Relaxed crystal structures

CuCo3O4 (C2/m), relaxed in r2SCAN+U:
{"group": "C2/m", "cell": {"a": 5.395, "b": 2.921, "c": 9.918, "beta": 94.41}, "sites": [["Cu", "2a", 0, 0, 0], ["Co", "2d", 0, 0.5, 0.5], ["Co", "4i", 0.2005, 0, 0.7477], ["O", "4i", 0.1473, 0, 0.3762], ["O", "4i", 0.4659, 0, 0.133]]}

CuCo3O4 (I-42m), relaxed in r2SCAN+U:
{"group": "I-42m", "cell": {"a": 4.784, "c": 8.068}, "sites": [["Cu", "2a", 0, 0, 0], ["Co", "2b", 0, 0, 0.5], ["Co", "4d", 0, 0.5, 0.25], ["O", "8i", 0.2512, 0.2512, 0.1222]]}

CuCo3O4 (P-3m1), relaxed in r2SCAN+U:
{"group": "P-3m1", "cell": {"a": 3.034, "c": 10.447}, "sites": [["Cu", "1a", 0, 0, 0], ["Co", "1b", 0, 0, 0.5], ["Co", "2d", "1/3", "2/3", 0.2633], ["O", "2c", 0, 0, 0.1701], ["O", "2d", "2/3", "1/3", 0.3842]]}

CuCo3O4 (C2), relaxed in r2SCAN+U:
{"group": "C2", "cell": {"a": 5.11, "b": 3.07, "c": 19.813, "beta": 91.97}, "sites": [["Cu", "4c", 0.2317, 0.336, 0.0641], ["Co", "4c", 0.1274, 0.6844, 0.1903], ["Co", "4c", 0.476, 0.6885, 0.3142], ["Co", "4c", 0.8253, 0.6884, 0.4381], ["O", "2a", 0, 0.0218, 0], ["O", "4c", 0.4598, 0.6613, 0.1303], ["O", "4c", 0.8011, 0.69, 0.2523], ["O", "4c", 0.1506, 0.6884, 0.3762], ["O", "2b", 0, 0.1884, 0.5]]}

CuCo3O4 (P42/mmc), relaxed in r2SCAN+U:
{"group": "P4_2/mmc", "cell": {"a": 3.078, "c": 19.552}, "sites": [["Cu", "2a", 0, 0, 0], ["Co", "2e", 0, 0, 0.25], ["Co", "4h", 0.5, 0.5, 0.1251], ["O", "4i", 0, 0.5, 0.0638], ["O", "4i", 0, 0.5, 0.3123]]}

CuCo3O4 (C2/m), relaxed in r2SCAN+U:
{"group": "C2/m", "cell": {"a": 23.078, "b": 3.108, "c": 5.397, "beta": 106.65}, "sites": [["Cu", "2b", 0, 0.5, 0], ["Cu", "2c", 0, 0, 0.5], ["Co", "4i", 0.1088, 0, 0.1427], ["Co", "4i", 0.6319, 0, 0.6669], ["Co", "4i", 0.7322, 0, 0.2752], ["O", "4i", 0.0328, 0, 0.8598], ["O", "4i", 0.0875, 0, 0.473], ["O", "4i", 0.6503, 0, 0.051], ["O", "4i", 0.7155, 0, 0.6398]]}

CuCo3O4 (P-4m2), relaxed in r2SCAN+U:
{"group": "P-4m2", "cell": {"a": 3.074, "c": 19.601}, "sites": [["Cu", "2g", 0, 0.5, 0.9367], ["Co", "2g", 0, 0.5, 0.1883], ["Co", "2g", 0, 0.5, 0.6869], ["Co", "2g", 0, 0.5, 0.4377], ["O", "1a", 0, 0, 0], ["O", "2e", 0, 0, 0.1271], ["O", "2f", 0.5, 0.5, 0.2508], ["O", "2e", 0, 0, 0.3754], ["O", "1c", 0.5, 0.5, 0.5]]}

CuCo3O4 (Cmcm), relaxed in r2SCAN+U:
{"group": "Cmcm", "cell": {"a": 2.915, "b": 5.392, "c": 19.907}, "sites": [["Cu", "4c", 0, 0.5322, 0.25], ["Co", "4a", 0, 0, 0], ["Co", "8f", 0, 0.3354, 0.1232], ["O", "8f", 0, 0.665, 0.0616], ["O", "8f", 0, 0.0212, 0.1826]]}

CuCo3O4 (C2/m), relaxed in r2SCAN+U:
{"group": "C2/m", "cell": {"a": 5.395, "b": 2.922, "c": 19.831, "beta": 94.48}, "sites": [["Cu", "4i", 0.7957, 0, 0.1262], ["Co", "2a", 0, 0, 0], ["Co", "4i", 0.5955, 0, 0.2524], ["Co", "4i", 0.2965, 0, 0.3763], ["Co", "2c", 0, 0, 0.5], ["O", "4i", 0.3304, 0, 0.0598], ["O", "4i", 0.2615, 0, 0.1927], ["O", "4i", 0.9436, 0, 0.3144], ["O", "4i", 0.6483, 0, 0.4381]]}
